Relaxed structures from a DFT study of interstitial H near the interface of HfO2/SiO2 on Si(110)

They can include metastable forms and reference structures, such as a clean host or a free molecule. Learned potentials proposed many of the starting structures, and made any amorphous part.

A periodic cell (H9Hf68O260Si244, net moment 1 μB), relaxed in HSE06:
581
Lattice="10.8885 11.549 0 -10.8885 11.549 0 -0.6497 0.8591 35.8661" pbc="T T T"
Si 2.4 5.883 0.216
Si 2.396 17.413 0.188
Si -2.887 6.011 0.299
Si 1.162 7.929 0.337
Si -4.197 7.986 0.27
Si 6.707 7.992 0.273
Si -8.337 9.861 0.255
Si 2.536 9.876 0.253
Si -3.009 10.05 0.34
Si -2.862 17.577 0.306
Si 1.169 19.464 0.331
Si 7.9 10.053 0.357
Si -4.115 15.548 0.399
Si 6.749 15.523 0.365
Si 6.493 11.941 0.532
Si -2.799 13.61 0.522
Si 8.095 13.612 0.526
Si 2.583 13.697 0.472
Si 1.103 15.502 0.549
Si 1.073 3.998 0.59
Si -9.678 11.753 0.572
Si 1.221 11.79 0.561
Si -4.411 11.947 0.568
Si -8.395 13.707 0.608
Si 3.924 5.987 2.11
Si 3.916 17.52 2.094
Si -5.592 7.914 2.196
Si 5.303 7.93 2.194
Si -7.015 9.802 2.239
Si 3.875 9.814 2.228
Si -1.579 6.002 2.291
Si -0.185 7.932 2.293
Si -1.58 9.87 2.271
Si 5.342 15.626 2.283
Si -5.524 15.655 2.304
Si -1.553 17.541 2.294
Si -0.17 19.479 2.295
Si -1.576 21.404 2.285
Si -1.469 2.105 2.429
Si -5.712 11.747 2.439
Si 5.172 11.767 2.406
Si -6.912 13.747 2.393
Si -1.461 13.656 2.423
Si 3.921 13.737 2.382
Si -0.142 0.176 2.466
Si -0.233 4.074 2.488
Si -0.131 11.728 2.453
Si -0.2 15.614 2.454
Si 2.575 6.003 4.125
Si 2.579 17.541 4.118
Si -2.901 6.006 4.224
Si -4.282 7.904 4.172
Si 1.177 7.906 4.212
Si 6.611 7.903 4.171
Si -8.334 9.799 4.208
Si -2.905 9.815 4.216
Si 2.556 9.806 4.2
Si 7.981 9.818 4.222
Si 6.63 11.741 4.246
Si 6.65 15.628 4.232
Si -2.887 17.56 4.221
Si 1.183 19.445 4.217
Si 1.202 4.103 4.319
Si -9.646 11.741 4.305
Si -4.248 11.743 4.268
Si 1.236 11.743 4.307
Si -8.361 13.718 4.255
Si -2.911 13.677 4.264
Si 2.53 13.713 4.269
Si 7.969 13.675 4.268
Si -4.223 15.633 4.252
Si 1.199 15.643 4.313
Si -1.537 5.992 6.142
Si 3.904 5.986 6.099
Si -5.62 7.894 6.101
Si 5.27 7.897 6.101
Si -6.963 9.817 6.132
Si -1.539 9.815 6.145
Si 3.924 9.818 6.127
Si 5.269 11.752 6.149
Si -6.962 13.691 6.148
Si -5.613 15.619 6.142
Si 5.275 15.614 6.135
Si -1.535 17.541 6.146
Si 3.903 17.53 6.094
Si -1.537 21.364 6.146
Si -1.532 2.133 6.18
Si -0.174 4.071 6.227
Si -0.158 7.898 6.151
Si -0.176 11.745 6.161
Si 10.713 11.748 6.159
Si -5.62 11.752 6.16
Si -1.528 13.683 6.182
Si 3.923 13.688 6.156
Si -0.173 15.621 6.223
Si -0.156 19.448 6.154
Si -2.911 5.983 8.04
Si -4.285 7.89 8.026
Si 6.604 7.892 8.027
Si -9.668 11.746 8.024
Si 1.22 11.745 8.025
Si -2.912 17.534 8.04
Si 1.202 4.053 8.141
Si 2.566 5.967 8.064
Si 1.222 7.905 8.056
Si -8.317 9.825 8.064
Si -2.926 9.81 8.058
Si 2.572 9.825 8.061
Si 7.965 9.811 8.059
Si -4.262 11.754 8.069
Si 6.625 11.753 8.061
Si -8.328 13.683 8.064
Si -2.9 13.681 8.104
Si 2.562 13.682 8.071
Si 7.988 13.68 8.104
Si -4.258 15.602 8.062
Si 1.203 15.601 8.139
Si 6.629 15.601 8.056
Si 2.568 17.515 8.062
Si 1.223 19.453 8.059
Si -1.482 5.995 9.899
Si -5.651 7.884 9.946
Si 5.238 7.885 9.946
Si -0.2 11.727 9.86
Si -1.482 17.544 9.899
Si -0.201 23.277 9.858
Si -1.493 2.121 10.008
Si 3.907 5.931 10.025
Si -0.148 7.915 9.959
Si -6.986 9.824 10.024
Si -1.544 9.815 9.964
Si 3.902 9.824 10.022
Si -5.632 11.752 9.975
Si 5.257 11.752 9.97
Si -7.005 13.685 10.011
Si -1.491 13.67 10.008
Si 3.884 13.685 10.016
Si -5.592 15.576 9.999
Si 5.297 15.576 9.996
Si 3.907 17.479 10.024
Si -0.148 19.464 9.961
Si -1.544 21.363 9.965
Si -0.172 4.069 10.067
Si -0.171 15.618 10.065
Si -9.774 11.728 11.739
Si 1.114 11.728 11.741
Si -2.81 5.995 11.786
Si -4.195 7.875 11.77
Si 6.694 7.875 11.77
Si -4.23 11.766 11.845
Si 6.659 11.765 11.841
Si -8.527 13.714 11.839
Si 2.361 13.713 11.843
Si -4.043 15.569 11.792
Si 6.845 15.569 11.79
Si -2.811 17.544 11.786
Si 1.234 7.861 11.864
Si -2.867 9.821 11.921
Si 8.023 9.821 11.922
Si 1.234 19.409 11.866
Si 2.536 5.935 11.977
Si -8.38 9.838 11.954
Si 2.509 9.838 11.954
Si -2.792 13.604 11.968
Si 8.095 13.604 11.968
Si 2.537 17.484 11.977
Si 1.022 4.064 12.117
Si 1.022 15.613 12.116
Si -5.524 15.646 13.516
Si 5.365 15.646 13.515
Si -5.746 11.977 13.596
Si 5.144 11.977 13.592
Si -7.058 13.888 13.586
Si 3.831 13.887 13.588
Si -5.516 8.002 13.665
Si 5.372 8.002 13.667
Si -6.804 9.915 13.724
Si 4.086 9.916 13.725
Si -0.144 11.704 13.685
Si -0.144 23.256 13.684
Si -1.617 5.987 13.787
Si 4.064 6.001 13.787
Si -0.09 7.776 13.767
Si -1.411 9.681 13.818
Si -1.618 17.535 13.787
Si 4.064 17.549 13.787
Si -0.091 19.323 13.768
Si -1.409 21.231 13.819
Si -1.678 1.893 14.094
Si -0.456 3.983 14.132
Si -1.676 13.441 14.094
Si -0.455 15.533 14.132
O -9.673 11.86 14.66
O 1.216 11.85 14.661
H 5.864 12.221 14.843
H -2.603 6.197 14.883
H -5.032 12.221 14.85
H -2.605 17.744 14.883
O -4.553 8.333 14.955
O 6.336 8.333 14.957
O -7.601 14.328 15.115
O 3.29 14.327 15.119
O 0.816 7.796 15.172
O -5.261 15.503 15.185
O 5.629 15.504 15.185
O 0.813 19.337 15.177
O 3.503 5.472 15.279
O -2.152 9.329 15.257
O 3.504 17.02 15.279
O -2.152 20.881 15.257
O -7.055 9.696 15.351
O 3.835 9.701 15.352
O -2.647 13.018 15.389
O 8.243 13.017 15.39
O 0.231 4.22 15.644
O 0.233 15.771 15.643
Si -6.784 15.578 15.827
Si 4.107 15.579 15.828
Si -3.625 9.225 15.918
Si 7.264 9.227 15.919
O -4.044 10.785 16.11
O 6.844 10.787 16.112
Si -9.648 11.525 16.225
Si 1.239 11.524 16.228
O 0.414 10.142 16.375
O 0.417 21.69 16.362
Si 0.907 8.613 16.55
Si -3.272 12.13 16.614
Si 7.617 12.13 16.616
Si 0.906 20.161 16.55
Si -7.463 9.895 16.876
Si 3.427 9.897 16.877
O -8.206 11.335 16.915
O 2.68 11.336 16.919
O -10.389 12.68 17.012
O 0.5 12.686 17.007
Si -0.143 4.489 17.18
O 2.401 8.667 17.171
Si -0.139 16.042 17.179
O 2.399 20.215 17.172
O -1.499 5.369 17.35
O -3.704 8.488 17.34
O 7.188 8.49 17.341
O -1.493 16.924 17.349
O -6.844 15.466 17.419
O 4.047 15.467 17.42
O -4.349 12.964 17.518
O 6.54 12.966 17.52
O -2.101 11.65 17.631
O 8.786 11.649 17.634
O -0.062 8.016 17.669
O -0.065 19.576 17.673
O -0.473 3.155 18.024
O 1.043 5.244 17.985
O -0.469 14.709 18.024
O 1.048 16.797 17.983
O -6.383 9.904 18.082
O 4.508 9.906 18.082
Si 0.477 1.921 18.391
Si 0.478 13.472 18.389
O -3.84 5.882 18.641
O -3.836 17.431 18.64
Si -2.251 5.748 18.703
Si -2.247 17.299 18.702
O -8.956 13.857 19.001
O 1.934 13.857 19
Si -4.366 13.351 19.097
Si 6.522 13.352 19.099
O -1.909 7.323 19.153
Hf -4.034 7.935 19.165
Si -0.41 7.996 19.221
O -1.908 18.874 19.157
Hf -4.03 19.486 19.165
Si -0.41 19.55 19.226
O -3.58 14.716 19.337
O 7.308 14.716 19.34
Hf -7.237 15.263 19.33
Hf 3.651 15.262 19.33
Hf -1.763 11.132 19.48
Hf 9.124 11.135 19.484
O -0.105 1.011 19.636
Si 1.24 5.536 19.586
Si -6.665 9.48 19.64
Si 4.225 9.483 19.64
O -0.104 12.56 19.633
Si 1.243 17.09 19.585
O -6.114 7.907 19.661
O 4.779 7.909 19.663
O -5.873 13.605 19.742
O 5.014 13.605 19.742
O 2.825 5.563 19.816
O 2.829 17.116 19.818
O -3.168 9.622 19.869
O 7.719 9.624 19.874
O 0.583 6.979 19.975
O -0.512 9.433 19.958
O -3.617 12.164 19.96
O 7.269 12.165 19.962
O 0.586 18.531 19.974
O -0.513 20.987 19.963
O -1.899 4.986 20.088
O -8.152 9.796 20.129
O 2.737 9.796 20.127
O -1.895 16.533 20.084
O 0.568 4.371 20.474
O 0.573 15.921 20.468
O -5.873 16.331 20.495
O 5.014 16.328 20.498
Hf -3.897 4.552 20.72
O -5.649 10.131 20.711
O 5.236 10.135 20.714
Hf -3.895 16.102 20.715
O -4.193 6.72 21.009
O -4.19 18.269 21.008
Hf -9.274 13.007 21.06
Hf 1.615 13.007 21.058
O -7.886 14.492 21.119
O 3.001 14.493 21.12
Hf 4.493 6.643 21.408
Hf 4.488 18.188 21.407
O -1.85 11.284 21.522
O 9.036 11.29 21.526
Hf -3.971 10.758 21.581
Hf 6.915 10.762 21.586
O -7.713 12.027 21.788
O 3.176 12.027 21.786
Hf -0.795 4.668 21.922
Hf -0.792 16.203 21.917
O 3.096 7.967 22.025
O -10.165 11.198 21.983
O 0.725 11.197 21.98
Hf -6.294 13.646 21.96
Hf 4.594 13.648 21.963
O 3.092 19.513 22.023
O -1.345 7.443 22.099
Hf -8.403 9.994 22.135
Hf 2.488 9.995 22.134
O -4.498 14.61 22.056
O 6.39 14.611 22.061
O -1.344 19.005 22.097
Hf -0.897 9.427 22.22
Hf -0.896 20.986 22.228
O -2.817 5.029 22.52
O -2.811 16.576 22.513
O -3.097 9.207 22.584
O -5.226 12.003 22.617
O 5.661 12.006 22.623
O -3.099 20.761 22.591
O -1.44 2.888 22.702
O -1.443 14.423 22.691
O 1.015 2.155 22.814
O 3.401 5.579 22.785
Hf -3.158 7.121 22.807
O 1.013 13.703 22.812
O 3.399 17.125 22.788
Hf -3.153 18.672 22.802
O 0.949 8.779 22.933
O 0.949 20.33 22.939
O 0.522 5.553 22.986
O 0.514 17.1 22.982
O -5.284 7.389 23.099
O 5.607 7.394 23.098
Hf -0.748 12.422 23.225
Hf 10.139 12.431 23.232
Hf 1.785 6.978 23.444
Hf 1.781 18.524 23.444
O -7.13 14.439 23.708
Hf -3.311 14.445 23.742
O 3.76 14.435 23.711
O -7.102 10.015 23.754
O 3.785 10.018 23.755
Hf 7.577 14.455 23.751
O -1.094 10.487 23.882
O -2.652 12.519 23.882
O 8.236 12.53 23.885
O -1.094 22.046 23.891
O -4.91 16.228 24.446
O 5.979 16.227 24.458
Hf -6.874 16.381 24.515
Hf 4.013 16.381 24.521
Hf -6.013 8.483 24.613
Hf 4.878 8.489 24.61
O -4.607 10.117 24.624
O 6.279 10.123 24.633
Hf -5.919 11.668 24.562
Hf 4.965 11.677 24.569
Hf -8.976 13.844 24.722
Hf 1.909 13.841 24.724
O -2.554 18.257 24.746
O -2.558 6.718 24.755
O 3.332 7.108 24.834
O -4.835 13.412 24.798
O 6.058 13.413 24.81
O 3.33 18.655 24.831
O -10.687 12.704 25.005
O 0.198 12.695 25.001
O -7.756 12.324 25.246
O 2.092 4.274 25.261
O 3.128 12.325 25.251
O 2.09 15.821 25.259
O 0.687 6.797 25.363
Hf -2.609 10.533 25.396
Hf 8.275 10.538 25.405
O 0.689 18.347 25.359
O -2.938 15.059 25.64
O -2.938 3.517 25.652
Hf -3.741 5.441 26.017
O -5.027 7.079 25.998
O -1.193 9.2 25.988
Hf -3.74 16.988 26.002
O -5.022 18.631 25.994
O -1.217 20.737 25.985
Hf -1.092 7.326 26.115
Hf -1.093 18.866 26.113
O -1.993 12.015 26.468
O 8.905 12.019 26.47
O 3.901 5.405 26.646
O -6.388 9.221 26.586
O 4.501 9.222 26.585
O -5.641 11.796 26.626
O 5.236 11.801 26.632
O 3.895 16.954 26.649
Hf -4.438 13.883 26.737
Hf 6.447 13.891 26.749
Hf 1.763 5.674 26.793
Hf 1.758 17.22 26.794
O -9.279 13.602 26.88
O 1.601 13.601 26.878
Hf -10.982 12.079 27.046
Hf -0.097 12.07 27.042
O -3.523 9.846 27.066
O 7.359 9.873 27.085
O -6.473 14.102 27.209
O 4.414 14.108 27.211
O -2.298 6.13 27.332
O -2.305 17.675 27.323
Hf 4.457 7.334 27.448
O -9.154 10.833 27.366
O 1.735 10.834 27.374
Hf -7.637 12.341 27.393
Hf 3.247 12.352 27.407
O -4.648 15.811 27.402
O 6.236 15.818 27.418
Hf -6.436 7.331 27.453
O 0.156 4.681 27.588
O 2.443 7.536 27.603
O 0.146 16.23 27.571
O 2.439 19.086 27.603
Hf -5.172 10.196 27.898
Hf 5.701 10.212 27.904
O -0.132 7.425 27.984
O -0.137 18.975 27.984
Hf 1.118 9.038 28.269
Hf 1.117 20.587 28.268
Hf -6.477 15.736 28.41
Hf 4.399 15.733 28.427
O -0.415 1.774 28.478
O 2.472 4.554 28.465
O -0.49 10.458 28.486
O -4.059 13.156 28.507
O 6.846 13.153 28.509
O -0.423 13.311 28.471
O 2.459 16.104 28.468
O -0.487 22.017 28.485
Hf 1.052 3.052 28.694
Hf 1.037 14.599 28.693
O -5.546 8.499 28.926
O 5.322 8.51 28.93
Hf -1.106 5.682 28.98
O -6.605 11.418 29.001
O 4.281 11.438 29.012
Hf -1.12 17.227 28.979
O -5.97 17.613 29.02
O 4.9 17.612 29.026
O -8.255 13.374 29.262
O 2.631 13.387 29.264
O -2.602 4.615 29.738
O -2.834 11.285 29.683
O 8.067 11.289 29.706
O -2.636 16.173 29.731
Si -1.361 10.65 29.849
Si -1.347 22.207 29.855
Si -3.573 12.697 29.963
Si 7.319 12.698 29.973
O 1.736 8.936 30.078
O 0.189 15.884 30.135
O 1.752 20.51 30.071
O 0.241 4.343 30.171
O -6.214 14.837 30.323
O 4.688 14.843 30.323
O -1.632 9.185 30.372
O -1.596 20.741 30.383
O -1.146 6.747 30.65
Hf -5.523 7.224 30.627
Hf 5.367 7.242 30.616
Hf -6.786 12.665 30.564
Hf 4.1 12.688 30.589
O -2.554 13.741 30.625
O 8.338 13.741 30.642
O -1.168 18.294 30.644
O -0.458 11.506 30.871
O -4.861 12.457 30.899
O 6.026 12.455 30.9
O -0.435 23.067 30.869
O -3.656 7.568 31.009
O -3.662 19.157 31.002
Si -2.704 3.742 31.08
Si -2.71 15.289 31.067
Si -2.098 7.908 31.21
Si -2.097 19.469 31.212
O -6.89 8.394 31.373
O 3.981 8.377 31.385
Si 2.39 8.474 31.497
Si 2.407 20.035 31.489
O 0.456 2.319 31.712
Si 0.068 3.894 31.729
O 0.43 13.869 31.664
Si 0.054 15.451 31.709
Si -5.682 15.61 31.69
Si 5.201 15.597 31.719
O 4.85 17.145 31.7
O -6.036 17.152 31.691
O 1.789 7.024 31.927
O -4.096 15.438 31.88
O 6.8 15.458 31.881
O 1.797 18.598 31.913
O -1.482 4.084 32.12
O -7.597 11.806 32.134
O 3.281 11.77 32.118
Si -0.223 12.452 32.141
O -1.499 15.631 32.109
Si -11.102 12.443 32.154
O 1.989 9.504 32.66
O 1.101 16.221 32.661
O 2.018 21.068 32.655
O 1.128 4.624 32.753
O -1.914 8.313 32.765
O -6.459 14.711 32.838
O 4.434 14.666 32.825
O -1.921 19.868 32.768
O -1.612 12.661 32.936
O 9.285 12.652 32.944
Si -8.596 11.026 33.142
Si 2.274 11.02 33.138
O -10.023 11.773 33.132
O 0.853 11.777 33.119
Si 1.278 6.211 33.208
Si 1.287 17.756 33.184
O -0.197 6.61 33.674
O -0.183 18.18 33.666
Si -1.322 7.676 34.099
H -8.724 15.141 34.124
Si -1.311 19.23 34.096
Si -6.482 14.672 34.447
O 2.262 6.395 34.499
Si -1.942 12.711 34.509
Si 8.965 12.718 34.519
Si 4.355 14.624 34.455
O 2.266 17.975 34.475
O -8.13 10.945 34.704
O 2.74 10.929 34.698
O -8.169 14.728 34.82
O -2.471 6.889 34.909
H -5.749 8.811 34.946
H 5.161 8.813 34.945
O -2.731 11.346 34.902
O 8.202 11.349 34.934
O -2.782 14.045 34.916
O 8.147 14.057 34.931
O 2.813 14.632 34.933
O -2.463 18.442 34.907
O -0.625 8.827 34.994
O 5.035 13.256 35.008
O -5.818 16.016 35.008
O 5.114 15.973 34.957
O -0.628 20.387 34.998
O -5.995 13.3 35.101
O -0.491 1.306 35.223
O -0.531 12.829 35.242
H -0.474 4.625 35.291
H -0.492 16.19 35.278
